Relaxed structures from a DFT study of these cases:
- the reaction Ru(tmm)(CO)3 → Ru(tmm)(CO)2* + CO (Ru(tmm)(CO)3 = tricarbonyl(trimethylenemethane)ruthenium) on methylated amorphous SiO2 (a model of SiOCH), with 2.8 Si-CH3 and 1.4 OH per nm²
- the reaction O-H* + Ru(tmm)(CO)3 → O-Ru(CO)3(tmm·H)* (Ru(tmm)(CO)3 = tricarbonyl(trimethylenemethane)ruthenium) on methylated amorphous SiO2 (a model of SiOCH), with 2.8 Si-CH3 and 1.4 OH per nm²
- tricarbonyl(trimethylenemethane)ruthenium adsorbed on methylated amorphous SiO2 (a model of SiOCH), with 2.8 Si-CH3 and 1.4 OH per nm²

They can include metastable forms and reference structures, such as a clean host or a free molecule. Learned potentials proposed many of the starting structures, and made any amorphous part.

A slab (C11H26O59RuSi29), relaxed in r2SCAN+rVV10 with the first 34 atoms held:
126
Lattice="12.0481 0 0 -0.1842 12.0409 0 0 0 32.5" pbc="T T F"
H 6.495 8.504 6
H 1.397 2.37 6.221
H 5.891 4.253 6.189
H 11.44 11.547 6.236
O 0.269 11.59 6.618
O 0.771 2.226 6.933
O 8.161 3.645 7.092
H 10.634 4.226 7.212
Si 6.606 3.958 7.436
Si 6.571 8.685 7.449
Si 0.771 0.764 7.654
O 7.192 10.182 7.744
H 2.94 4.14 7.884
Si 9.444 3.98 8.027
O 5.941 2.668 8.148
O 7.549 7.546 8.092
O 5.076 8.57 8.086
O 2.237 0.405 8.21
O 6.488 5.182 8.481
O 9.145 0.083 8.704
O 11.695 0.874 8.784
O 9.067 5.368 8.81
O 3.884 10.753 8.875
O 9.703 2.679 8.951
Si 7.654 6.183 8.968
Si 7.948 10.878 9
Si 3.326 0.06 9.346
Si 10.2 1.178 9.301
Si 4.285 9.267 9.312
O 8.806 9.659 9.647
O 2.968 8.441 9.835
O 6.863 11.426 10.101
O 5.329 9.28 10.562
O 2.308 11.819 10.685
Si 3.013 4.298 9.332
O 3.01 5.892 9.472
O 4.473 1.164 9.663
Si 5.367 2.515 9.67
O 4.383 3.745 9.99
O 1.802 3.596 10.155
O 7.305 6.465 10.516
Si 2.85 7.024 10.583
O 6.538 2.633 10.809
O 10.331 1.088 10.904
Si 9.206 9.477 11.209
O 1.412 6.794 11.298
O 10.693 10.009 11.462
O 11.73 3.26 11.555
O 4.137 7.035 11.585
Si 1.302 3.316 11.673
O 9.017 7.966 11.72
Si 7.099 11.468 11.714
Si 10.472 2.329 11.934
O 9.047 3.156 11.875
Si 4.969 8.405 11.919
O 7.941 0.85 12.047
Si 7.583 2.413 12.033
Si 7.671 7.093 11.953
Si 2.004 0.293 12.131
O 8.189 10.357 12.094
O 1.967 1.927 12.219
O 0.314 11.827 12.328
O 6.409 7.972 12.518
O 1.694 4.574 12.648
Si 1.165 6.121 12.761
Si 11.448 10.583 12.766
O 5.875 11.275 12.751
O 3.977 9.257 12.866
O 7.991 5.965 13.037
O 0.301 9.344 13.269
O 2.733 11.621 13.264
O 10.766 1.801 13.421
O 11.703 6.128 13.357
O 7.077 2.75 13.537
H 9.208 3.905 13.729
O 1.941 7.164 13.754
O 10.405 11.199 13.865
Si 3.354 10.284 13.957
Si 1.144 8.475 14.351
Si 5.967 11.253 14.418
Si 10.319 0.658 14.474
O 9.164 4.283 14.617
Si 8.499 5.778 14.576
H 7.018 9.111 14.744
H 8.267 10.347 14.703
O 8.769 0.964 14.794
O 6.217 0.739 14.94
Si 7.396 1.851 14.9
Si 11.3 6.488 14.935
O 9.709 6.816 14.946
O 2.271 9.5 14.884
O 4.527 10.726 14.947
C 7.265 10.126 15.059
H 2.02 1.558 15.387
H 6.219 5.516 15.445
O 0.057 7.862 15.377
H 3.842 1.789 15.543
C 7.112 6.066 15.745
H 6.863 7.129 15.749
O 11.221 0.837 15.806
H 11.411 4.178 15.767
C 2.866 1.82 16.012
H 0.873 5.058 16.056
C 11.832 5.138 16.063
H 7.253 10.16 16.151
H 11.512 0.037 16.253
C 7.33 2.765 16.487
H 6.529 3.501 16.497
H 8.267 3.269 16.708
H 7.373 5.787 16.766
C 2.643 2.685 17.127
H 11.528 5.349 17.091
H 0.514 2.265 17.19
O 0.594 10.755 17.212
H 7.129 2.032 17.273
C 1.411 11.496 17.541
H 4.755 2.863 17.592
C 1.383 2.515 17.784
O 5.302 11.352 17.841
C 4.289 11.881 17.888
Ru 2.827 0.817 18.026
C 3.757 2.853 18.008
H 1.203 3.06 18.703
H 3.616 3.408 18.927
C 2.653 0.65 19.923
O 2.533 0.594 21.06

A slab (C11H26O59RuSi29), relaxed in r2SCAN+rVV10 with the first 34 atoms held:
126
Lattice="12.0481 0 0 -0.1842 12.0409 0 0 0 32.5" pbc="T T F"
H 6.495 8.504 6
H 1.397 2.37 6.221
H 5.891 4.253 6.189
H 11.44 11.547 6.236
O 0.269 11.59 6.618
O 0.771 2.226 6.933
O 8.161 3.645 7.092
H 10.634 4.226 7.212
Si 6.606 3.958 7.436
Si 6.571 8.685 7.449
Si 0.771 0.764 7.654
O 7.192 10.182 7.744
H 2.94 4.14 7.884
Si 9.444 3.98 8.027
O 5.941 2.668 8.148
O 7.549 7.546 8.092
O 5.076 8.57 8.086
O 2.237 0.405 8.21
O 6.488 5.182 8.481
O 9.145 0.083 8.704
O 11.695 0.874 8.784
O 9.067 5.368 8.81
O 3.884 10.753 8.875
O 9.703 2.679 8.951
Si 7.654 6.183 8.968
Si 7.948 10.878 9
Si 3.326 0.06 9.346
Si 10.2 1.178 9.301
Si 4.285 9.267 9.312
O 8.806 9.659 9.647
O 2.968 8.441 9.835
O 6.863 11.426 10.101
O 5.329 9.28 10.562
O 2.308 11.819 10.685
Si 3.013 4.298 9.332
O 3.011 5.893 9.467
O 4.473 1.164 9.663
Si 5.367 2.515 9.67
O 4.381 3.744 9.99
O 1.8 3.6 10.156
O 7.307 6.466 10.515
Si 2.85 7.023 10.58
O 6.538 2.634 10.806
O 10.323 1.083 10.904
Si 9.202 9.483 11.213
O 1.409 6.792 11.289
O 10.679 10.033 11.478
O 11.729 3.25 11.551
O 4.137 7.03 11.581
Si 1.299 3.315 11.672
O 9.02 7.97 11.72
Si 7.089 11.467 11.715
Si 10.468 2.322 11.937
O 9.044 3.15 11.879
Si 4.972 8.398 11.916
Si 7.576 2.415 12.037
Si 7.677 7.091 11.952
Si 2.006 0.297 12.13
O 7.925 0.849 12.058
O 8.178 10.355 12.097
O 1.976 1.931 12.22
O 0.314 11.841 12.33
O 6.411 7.965 12.516
O 1.681 4.576 12.649
O 5.86 11.262 12.744
Si 1.152 6.124 12.752
Si 11.438 10.608 12.781
O 3.978 9.244 12.867
O 8.001 5.959 13.03
O 11.688 6.139 13.344
O 0.291 9.361 13.271
O 2.732 11.616 13.262
O 10.764 1.799 13.423
O 7.061 2.765 13.534
H 9.217 3.89 13.732
O 1.927 7.168 13.744
Si 3.353 10.275 13.949
O 10.423 11.234 13.896
Si 1.131 8.479 14.342
Si 5.961 11.248 14.412
Si 10.299 0.689 14.511
O 9.173 4.277 14.617
Si 8.495 5.765 14.574
H 7.036 9.113 14.716
H 8.265 10.369 14.715
O 8.747 0.993 14.804
O 6.201 0.737 14.916
Si 7.366 1.865 14.902
Si 11.29 6.489 14.926
O 2.264 9.497 14.879
O 4.517 10.726 14.949
O 9.699 6.807 14.955
C 7.261 10.127 15.053
H 3.709 1.352 15.407
H 6.221 5.444 15.412
O 0.046 7.866 15.37
C 7.086 6.035 15.718
H 6.798 7.088 15.69
H 11.443 4.172 15.764
O 11.068 0.885 15.914
H 3.372 3.085 15.93
H 11.995 0.646 16.004
H 0.899 5.084 15.992
C 11.856 5.141 16.04
C 3.224 2.025 16.102
H 7.237 10.142 16.145
H 2.247 11.525 16.432
C 7.249 2.766 16.492
H 6.329 3.346 16.557
H 8.099 3.416 16.676
C 2.036 1.604 16.774
H 7.33 5.788 16.751
C 1.978 0.207 17.098
H 11.585 5.353 17.077
H 7.216 2.007 17.277
H 1.684 3.543 17.68
H 0.983 11.885 17.721
C 1.567 2.476 17.807
O 5.688 11.571 17.889
C 4.982 0.237 18.021
Ru 3.482 1.405 18.251
H 0.728 2.159 18.414
C 4.475 2.93 18.826
O 5.044 3.871 19.144
C 3.005 0.789 19.998
O 2.683 0.424 21.032

A slab (C11H26O59RuSi29), relaxed in r2SCAN+rVV10 with the first 34 atoms held:
126
Lattice="12.0481 0 0 -0.1842 12.0409 0 0 0 32.5" pbc="T T F"
H 6.495 8.504 6
H 1.397 2.37 6.221
H 5.891 4.253 6.189
H 11.44 11.547 6.236
O 0.269 11.59 6.618
O 0.771 2.226 6.933
O 8.161 3.645 7.092
H 10.634 4.226 7.212
Si 6.606 3.958 7.436
Si 6.571 8.685 7.449
Si 0.771 0.764 7.654
O 7.192 10.182 7.744
H 2.94 4.14 7.884
Si 9.444 3.98 8.027
O 5.941 2.668 8.148
O 7.549 7.546 8.092
O 5.076 8.57 8.086
O 2.237 0.405 8.21
O 6.488 5.182 8.481
O 9.145 0.083 8.704
O 11.695 0.874 8.784
O 9.067 5.368 8.81
O 3.884 10.753 8.875
O 9.703 2.679 8.951
Si 7.654 6.183 8.968
Si 7.948 10.878 9
Si 3.326 0.06 9.346
Si 10.2 1.178 9.301
Si 4.285 9.267 9.312
O 8.806 9.659 9.647
O 2.968 8.441 9.835
O 6.863 11.426 10.101
O 5.329 9.28 10.562
O 2.308 11.819 10.685
Si 3.011 4.3 9.333
O 3.013 5.894 9.473
O 4.475 1.163 9.664
Si 5.366 2.516 9.669
O 4.378 3.743 9.991
O 1.795 3.607 10.158
O 7.303 6.471 10.513
Si 2.853 7.025 10.586
O 6.54 2.642 10.804
O 10.325 1.082 10.904
Si 9.212 9.481 11.208
O 1.415 6.792 11.302
O 10.701 10.011 11.453
O 11.731 3.247 11.567
O 4.139 7.036 11.588
Si 1.303 3.315 11.676
O 9.019 7.971 11.721
Si 7.098 11.466 11.714
Si 10.474 2.314 11.944
O 9.051 3.147 11.89
Si 7.672 7.098 11.949
Si 4.969 8.408 11.922
Si 7.578 2.418 12.033
Si 2.014 0.295 12.134
O 7.925 0.853 12.051
O 8.199 10.366 12.093
O 1.981 1.93 12.214
O 0.321 11.834 12.326
O 6.412 7.976 12.518
O 1.686 4.572 12.657
O 5.875 11.258 12.748
Si 1.159 6.121 12.764
Si 11.46 10.585 12.756
O 3.977 9.252 12.874
O 7.991 5.959 13.023
O 0.319 9.345 13.246
O 2.743 11.618 13.262
O 10.77 1.774 13.428
O 11.694 6.135 13.353
O 7.062 2.764 13.534
H 9.215 3.908 13.711
O 1.935 7.158 13.762
O 10.416 11.192 13.855
Si 3.354 10.283 13.966
Si 1.143 8.479 14.345
Si 5.965 11.248 14.414
Si 10.289 0.631 14.474
O 9.178 4.286 14.601
Si 8.494 5.773 14.563
H 8.269 10.342 14.706
O 8.743 0.961 14.771
H 7.018 9.11 14.763
O 6.21 0.737 14.924
Si 7.377 1.856 14.89
Si 11.283 6.506 14.927
O 9.691 6.824 14.937
O 2.266 9.5 14.889
O 4.533 10.715 14.956
C 7.267 10.129 15.065
H 2.539 3.166 15.173
H 1.078 2.049 15.254
H 6.217 5.459 15.399
O 0.038 7.883 15.363
C 2.058 2.311 15.633
C 7.086 6.04 15.711
H 6.804 7.095 15.691
H 11.412 4.201 15.762
O 11.133 0.698 15.85
H 0.86 5.101 16.063
C 11.818 5.166 16.063
C 2.879 1.284 16.193
H 7.264 10.17 16.157
H 4.569 2.612 16.384
H 10.826 1.29 16.542
C 7.377 2.753 16.492
H 6.586 3.495 16.575
H 1.028 11.986 16.561
H 8.329 3.248 16.669
H 7.332 5.786 16.743
C 4.07 1.759 16.823
C 2.19 0.256 16.904
H 11.504 5.374 17.089
H 4.701 1.055 17.348
H 7.217 2.01 17.276
H 2.593 11.562 17.442
Ru 2.178 2.289 17.877
C 2.59 4.142 18.113
C 0.308 2.394 18.188
O 2.865 5.249 18.212
O 11.21 2.431 18.295
C 2.708 1.703 19.623
O 3.045 1.33 20.651

A slab (C11H26O59RuSi29), relaxed in r2SCAN+rVV10 with the first 34 atoms held:
126
Lattice="12.0481 0 0 -0.1842 12.0409 0 0 0 32.5" pbc="T T F"
H 6.495 8.504 6
H 1.397 2.37 6.221
H 5.891 4.253 6.189
H 11.44 11.547 6.236
O 0.269 11.59 6.618
O 0.771 2.226 6.933
O 8.161 3.645 7.092
H 10.634 4.226 7.212
Si 6.606 3.958 7.436
Si 6.571 8.685 7.449
Si 0.771 0.764 7.654
O 7.192 10.182 7.744
H 2.94 4.14 7.884
Si 9.444 3.98 8.027
O 5.941 2.668 8.148
O 7.549 7.546 8.092
O 5.076 8.57 8.086
O 2.237 0.405 8.21
O 6.488 5.182 8.481
O 9.145 0.083 8.704
O 11.695 0.874 8.784
O 9.067 5.368 8.81
O 3.884 10.753 8.875
O 9.703 2.679 8.951
Si 7.654 6.183 8.968
Si 7.948 10.878 9
Si 3.326 0.06 9.346
Si 10.2 1.178 9.301
Si 4.285 9.267 9.312
O 8.806 9.659 9.647
O 2.968 8.441 9.835
O 6.863 11.426 10.101
O 5.329 9.28 10.562
O 2.308 11.819 10.685
Si 3.014 4.299 9.331
O 3.008 5.894 9.468
O 4.472 1.165 9.663
Si 5.367 2.516 9.67
O 4.383 3.747 9.989
O 1.804 3.6 10.157
O 7.306 6.466 10.515
Si 2.849 7.024 10.581
O 6.537 2.632 10.808
O 10.325 1.087 10.904
Si 9.202 9.482 11.213
O 1.409 6.792 11.294
O 11.728 3.258 11.544
O 10.679 10.033 11.482
O 4.137 7.03 11.581
Si 1.298 3.318 11.672
O 9.019 7.969 11.721
Si 7.092 11.467 11.714
Si 10.468 2.33 11.931
O 9.041 3.152 11.877
Si 4.97 8.399 11.916
Si 7.575 2.414 12.038
Si 7.675 7.091 11.953
Si 2.004 0.296 12.129
O 7.928 0.849 12.057
O 8.176 10.354 12.097
O 1.968 1.93 12.221
O 0.315 11.837 12.335
O 6.409 7.966 12.517
O 1.679 4.576 12.654
O 5.86 11.264 12.741
Si 1.152 6.126 12.759
Si 11.432 10.609 12.789
O 3.973 9.246 12.864
O 7.997 5.96 13.033
O 0.276 9.361 13.288
O 2.734 11.617 13.262
O 10.77 1.813 13.419
O 11.689 6.133 13.354
O 7.062 2.76 13.537
H 9.214 3.889 13.732
O 1.923 7.174 13.75
O 10.412 11.247 13.892
Si 3.35 10.273 13.952
Si 1.125 8.483 14.356
Si 5.962 11.248 14.406
Si 10.303 0.704 14.506
O 9.169 4.274 14.618
Si 8.493 5.763 14.575
H 7.04 9.113 14.731
H 8.269 10.371 14.716
O 8.748 0.989 14.803
O 6.204 0.732 14.922
Si 7.366 1.862 14.906
Si 11.287 6.487 14.934
O 2.26 9.504 14.883
O 4.525 10.714 14.945
O 9.696 6.805 14.956
C 7.265 10.131 15.054
H 2.366 1.091 15.249
H 6.224 5.435 15.433
O 0.045 7.858 15.382
H 1.648 2.758 15.551
C 7.089 6.03 15.727
H 6.798 7.082 15.701
H 11.417 4.171 15.771
O 11.076 0.908 15.904
C 2.241 1.93 15.925
H -0.012 0.979 15.963
H 0.883 5.075 16.013
C 11.84 5.135 16.053
H 7.244 10.156 16.147
C 7.252 2.755 16.501
H 6.334 3.34 16.572
H 4.098 0.193 16.739
H 8.109 3.395 16.692
C 3.312 2.213 16.834
H 7.35 5.785 16.757
H 11.56 5.345 17.087
H 7.214 1.988 17.279
C 3.97 1.064 17.368
H 2.458 4.109 17.461
O 0.727 10.554 17.635
C 3.057 3.262 17.77
C 1.069 11.63 17.813
H 4.709 1.207 18.147
Ru 1.871 1.384 18.083
C 0.167 2.221 18.37
O 11.226 2.758 18.57
H 3.782 3.45 18.553
C 2.27 1.175 19.938
O 2.553 1.06 21.04

A slab (C11H26O59RuSi29), relaxed in r2SCAN+rVV10 with the first 34 atoms held:
126
Lattice="12.0481 0 0 -0.1842 12.0409 0 0 0 32.5" pbc="T T F"
H 6.495 8.504 6
H 1.397 2.37 6.221
H 5.891 4.253 6.189
H 11.44 11.547 6.236
O 0.269 11.59 6.618
O 0.771 2.226 6.933
O 8.161 3.645 7.092
H 10.634 4.226 7.212
Si 6.606 3.958 7.436
Si 6.571 8.685 7.449
Si 0.771 0.764 7.654
O 7.192 10.182 7.744
H 2.94 4.14 7.884
Si 9.444 3.98 8.027
O 5.941 2.668 8.148
O 7.549 7.546 8.092
O 5.076 8.57 8.086
O 2.237 0.405 8.21
O 6.488 5.182 8.481
O 9.145 0.083 8.704
O 11.695 0.874 8.784
O 9.067 5.368 8.81
O 3.884 10.753 8.875
O 9.703 2.679 8.951
Si 7.654 6.183 8.968
Si 7.948 10.878 9
Si 3.326 0.06 9.346
Si 10.2 1.178 9.301
Si 4.285 9.267 9.312
O 8.806 9.659 9.647
O 2.968 8.441 9.835
O 6.863 11.426 10.101
O 5.329 9.28 10.562
O 2.308 11.819 10.685
Si 3.012 4.299 9.331
O 3.01 5.893 9.468
O 4.473 1.163 9.662
Si 5.365 2.516 9.669
O 4.38 3.745 9.989
O 1.797 3.602 10.151
O 7.307 6.465 10.516
Si 2.849 7.024 10.58
O 6.536 2.633 10.806
O 10.321 1.085 10.904
Si 9.203 9.482 11.212
O 1.407 6.797 11.289
O 11.722 3.258 11.542
O 10.682 10.026 11.48
O 4.136 7.031 11.582
Si 1.294 3.316 11.667
O 9.018 7.97 11.721
Si 7.092 11.468 11.714
Si 10.465 2.329 11.932
O 9.039 3.153 11.877
Si 4.97 8.4 11.917
Si 7.573 2.416 12.037
Si 7.675 7.091 11.952
Si 2.003 0.296 12.131
O 7.925 0.85 12.061
O 8.181 10.358 12.097
O 1.961 1.928 12.208
O 0.313 11.834 12.33
O 6.409 7.964 12.517
O 1.675 4.576 12.645
Si 1.15 6.123 12.75
O 5.863 11.26 12.742
Si 11.439 10.602 12.782
O 3.977 9.249 12.864
O 8.005 5.962 13.033
O 11.685 6.142 13.343
O 0.287 9.357 13.283
O 2.728 11.617 13.266
O 10.764 1.81 13.42
O 7.061 2.764 13.536
H 9.214 3.883 13.736
O 1.926 7.163 13.746
O 10.416 11.229 13.895
Si 3.353 10.278 13.953
Si 1.136 8.476 14.348
Si 5.967 11.241 14.407
Si 10.314 0.692 14.5
O 9.172 4.272 14.62
Si 8.498 5.762 14.574
H 7.056 9.107 14.709
H 8.274 10.373 14.718
O 8.765 1.013 14.809
O 6.222 0.725 14.923
Si 7.372 1.865 14.9
O 3.623 2.479 14.864
Si 11.296 6.484 14.926
O 2.272 9.49 14.88
O 4.527 10.718 14.947
O 9.704 6.799 14.967
C 7.27 10.121 15.049
H 6.231 5.421 15.419
O 0.051 7.859 15.378
C 7.086 6.03 15.717
H 6.782 7.078 15.672
H 11.452 4.163 15.757
O 11.164 0.888 15.859
C 3.49 1.997 15.891
H 0.915 5.069 15.957
C 11.873 5.13 16.029
H 7.24 10.135 16.14
H 11.702 0.157 16.173
C 7.24 2.761 16.495
H 6.309 3.325 16.563
H 8.08 3.424 16.68
H 7.338 5.802 16.753
O 0.998 11.21 17.039
H 11.624 5.343 17.071
C 1.816 11.991 17.247
H 7.218 1.998 17.276
C 4.811 0.212 17.737
Ru 3.247 1.314 17.671
H 1.708 3.716 17.712
O 5.563 11.605 17.852
H 4.118 3.999 18.133
C 1.731 2.827 18.329
H 0.767 2.397 18.573
C 4.092 3.099 18.735
C 2.829 2.635 19.223
H 4.985 2.885 19.31
C 2.865 1.365 19.878
H 1.93 0.903 20.17
H 3.729 1.111 20.478

A slab (C11H26O59RuSi29), relaxed in r2SCAN+rVV10 with the first 34 atoms held:
126
Lattice="12.0481 0 0 -0.1842 12.0409 0 0 0 32.5" pbc="T T F"
H 6.495 8.504 6
H 1.397 2.37 6.221
H 5.891 4.253 6.189
H 11.44 11.547 6.236
O 0.269 11.59 6.618
O 0.771 2.226 6.933
O 8.161 3.645 7.092
H 10.634 4.226 7.212
Si 6.606 3.958 7.436
Si 6.571 8.685 7.449
Si 0.771 0.764 7.654
O 7.192 10.182 7.744
H 2.94 4.14 7.884
Si 9.444 3.98 8.027
O 5.941 2.668 8.148
O 7.549 7.546 8.092
O 5.076 8.57 8.086
O 2.237 0.405 8.21
O 6.488 5.182 8.481
O 9.145 0.083 8.704
O 11.695 0.874 8.784
O 9.067 5.368 8.81
O 3.884 10.753 8.875
O 9.703 2.679 8.951
Si 7.654 6.183 8.968
Si 7.948 10.878 9
Si 3.326 0.06 9.346
Si 10.2 1.178 9.301
Si 4.285 9.267 9.312
O 8.806 9.659 9.647
O 2.968 8.441 9.835
O 6.863 11.426 10.101
O 5.329 9.28 10.562
O 2.308 11.819 10.685
Si 3.015 4.299 9.331
O 3.009 5.894 9.467
O 4.472 1.165 9.663
Si 5.367 2.516 9.67
O 4.383 3.747 9.989
O 1.804 3.601 10.157
O 7.306 6.466 10.515
Si 2.849 7.023 10.581
O 6.537 2.632 10.808
O 10.325 1.087 10.904
Si 9.202 9.482 11.213
O 1.409 6.792 11.294
O 11.728 3.258 11.544
O 10.678 10.033 11.482
O 4.137 7.03 11.581
Si 1.298 3.318 11.672
O 9.019 7.969 11.721
Si 7.091 11.467 11.714
Si 10.469 2.329 11.932
O 9.041 3.152 11.878
Si 4.97 8.399 11.916
Si 7.575 2.414 12.038
Si 7.675 7.091 11.952
Si 2.005 0.296 12.129
O 7.928 0.849 12.056
O 8.176 10.353 12.097
O 1.968 1.93 12.221
O 0.315 11.837 12.335
O 6.409 7.966 12.517
O 1.678 4.576 12.654
O 5.86 11.264 12.741
Si 1.151 6.126 12.758
Si 11.432 10.61 12.788
O 3.973 9.245 12.863
O 7.996 5.959 13.031
O 0.277 9.361 13.286
O 2.734 11.616 13.261
O 10.772 1.813 13.42
O 11.688 6.134 13.353
O 7.062 2.759 13.537
H 9.214 3.888 13.73
O 1.922 7.174 13.75
O 10.413 11.247 13.891
Si 3.35 10.272 13.952
Si 1.125 8.483 14.355
Si 5.962 11.247 14.406
Si 10.304 0.703 14.507
O 9.172 4.274 14.615
Si 8.492 5.762 14.573
H 7.045 9.113 14.724
H 8.27 10.375 14.721
O 8.748 0.989 14.801
O 6.204 0.73 14.924
Si 7.367 1.861 14.906
Si 11.286 6.488 14.933
O 2.26 9.504 14.883
O 4.525 10.712 14.945
O 9.694 6.806 14.955
C 7.265 10.129 15.054
H 2.341 1.077 15.242
H 6.229 5.416 15.436
O 0.043 7.86 15.381
H 1.631 2.751 15.531
C 7.087 6.025 15.724
H 6.782 7.073 15.686
H 11.411 4.174 15.774
O 11.074 0.905 15.906
C 2.224 1.925 15.909
H -0.014 0.983 15.968
H 0.881 5.073 16.005
C 11.839 5.137 16.051
H 7.24 10.148 16.146
C 7.254 2.753 16.502
H 6.329 3.324 16.581
H 4.086 0.192 16.725
H 8.103 3.405 16.685
C 3.306 2.215 16.803
H 7.349 5.794 16.757
H 11.567 5.351 17.087
C 3.967 1.071 17.344
H 7.235 1.985 17.28
H 2.464 4.121 17.419
C 3.064 3.275 17.731
O 0.729 10.568 17.675
C 1.069 11.647 17.838
H 4.714 1.221 18.114
Ru 1.875 1.404 18.076
C 0.172 2.241 18.369
H 3.798 3.471 18.502
O 11.231 2.776 18.571
C 2.294 1.218 19.929
O 2.588 1.121 21.029

A slab (C10H26O58RuSi29), relaxed in r2SCAN+rVV10 with the first 34 atoms held:
124
Lattice="12.0481 0 0 -0.1842 12.0409 0 0 0 32.5" pbc="T T F"
H 6.495 8.504 6
H 1.397 2.37 6.221
H 5.891 4.253 6.189
H 11.44 11.547 6.236
O 0.269 11.591 6.618
O 0.771 2.226 6.933
O 8.161 3.645 7.092
H 10.633 4.226 7.212
Si 6.606 3.958 7.436
Si 6.571 8.685 7.449
Si 0.771 0.764 7.654
O 7.192 10.182 7.744
H 2.94 4.14 7.884
Si 9.444 3.98 8.027
O 5.941 2.668 8.148
O 7.549 7.546 8.092
O 5.076 8.57 8.086
O 2.237 0.405 8.21
O 6.488 5.182 8.481
O 9.145 0.083 8.704
O 11.695 0.874 8.784
O 9.067 5.368 8.81
O 3.884 10.753 8.875
O 9.703 2.679 8.951
Si 7.654 6.183 8.968
Si 7.948 10.878 9.001
Si 3.326 0.06 9.347
Si 10.2 1.178 9.301
Si 4.285 9.267 9.312
O 8.806 9.659 9.647
O 2.968 8.441 9.835
O 6.863 11.426 10.101
O 5.329 9.28 10.562
O 2.308 11.819 10.685
Si 3.019 4.296 9.33
O 3.017 5.891 9.464
O 4.472 1.163 9.662
Si 5.367 2.513 9.668
O 4.386 3.744 9.991
O 1.806 3.589 10.146
O 7.311 6.46 10.519
Si 2.851 7.021 10.576
O 6.543 2.62 10.797
O 10.334 1.094 10.904
Si 9.201 9.483 11.213
O 1.405 6.78 11.276
O 10.679 10.034 11.487
O 11.734 3.269 11.551
O 4.136 7.031 11.579
Si 1.308 3.315 11.664
O 9.022 7.97 11.716
Si 7.092 11.47 11.716
Si 10.468 2.346 11.922
O 9.041 3.16 11.865
Si 4.97 8.4 11.917
Si 7.579 2.413 12.03
Si 7.678 7.092 11.955
Si 2.009 0.288 12.134
O 7.943 0.848 12.062
O 8.176 10.354 12.097
O 1.96 1.922 12.218
O 0.322 11.82 12.361
O 6.41 7.967 12.514
O 1.714 4.571 12.635
Si 1.174 6.115 12.747
O 5.862 11.274 12.743
Si 11.422 10.602 12.8
O 3.977 9.251 12.862
O 8.01 5.977 13.048
O 0.226 9.347 13.342
O 2.743 11.62 13.263
O 10.756 1.823 13.417
O 11.725 6.096 13.37
O 7.058 2.772 13.518
O 1.951 7.184 13.709
H 9.173 3.908 13.759
O 10.383 11.26 13.886
Si 3.361 10.279 13.956
Si 1.143 8.462 14.355
Si 5.96 11.265 14.414
Si 10.255 0.713 14.477
O 9.13 4.286 14.647
Si 8.507 5.8 14.594
H 7.066 9.147 14.705
O 8.738 1.046 14.85
H 8.28 10.417 14.77
O 6.192 0.754 14.91
Si 7.329 1.904 14.912
O 2.261 9.503 14.872
O 4.531 10.713 14.949
Si 11.328 6.44 14.955
O 9.746 6.806 14.955
C 7.267 10.157 15.064
H 6.208 5.661 15.444
O 0.117 7.792 15.405
H 0.025 0.933 15.81
H 11.379 4.125 15.78
C 7.13 6.155 15.754
H 6.946 7.231 15.766
O 11.114 0.921 15.863
H 0.866 4.972 16.073
C 11.826 5.073 16.076
H 10.667 9.695 16.13
H 7.207 10.159 16.155
H 6.334 3.589 16.36
C 7.139 2.861 16.457
H 8.049 3.378 16.749
H 7.364 5.851 16.774
H 0.809 10.682 16.867
H 11.524 5.29 17.103
C 10.314 9.837 17.143
H 6.86 2.162 17.245
H 9.377 9.35 17.386
C 0.378 10.806 17.857
Ru 10.483 11.946 17.889
C 8.815 0.125 18.057
O 7.675 0.103 18.239
C 11.257 10.059 18.188
H 1.076 11.062 18.644
C 11.166 1.415 18.911
C 10.647 10.466 19.434
O 11.455 2.277 19.617
H 9.709 10.006 19.723
H 11.293 10.751 20.255
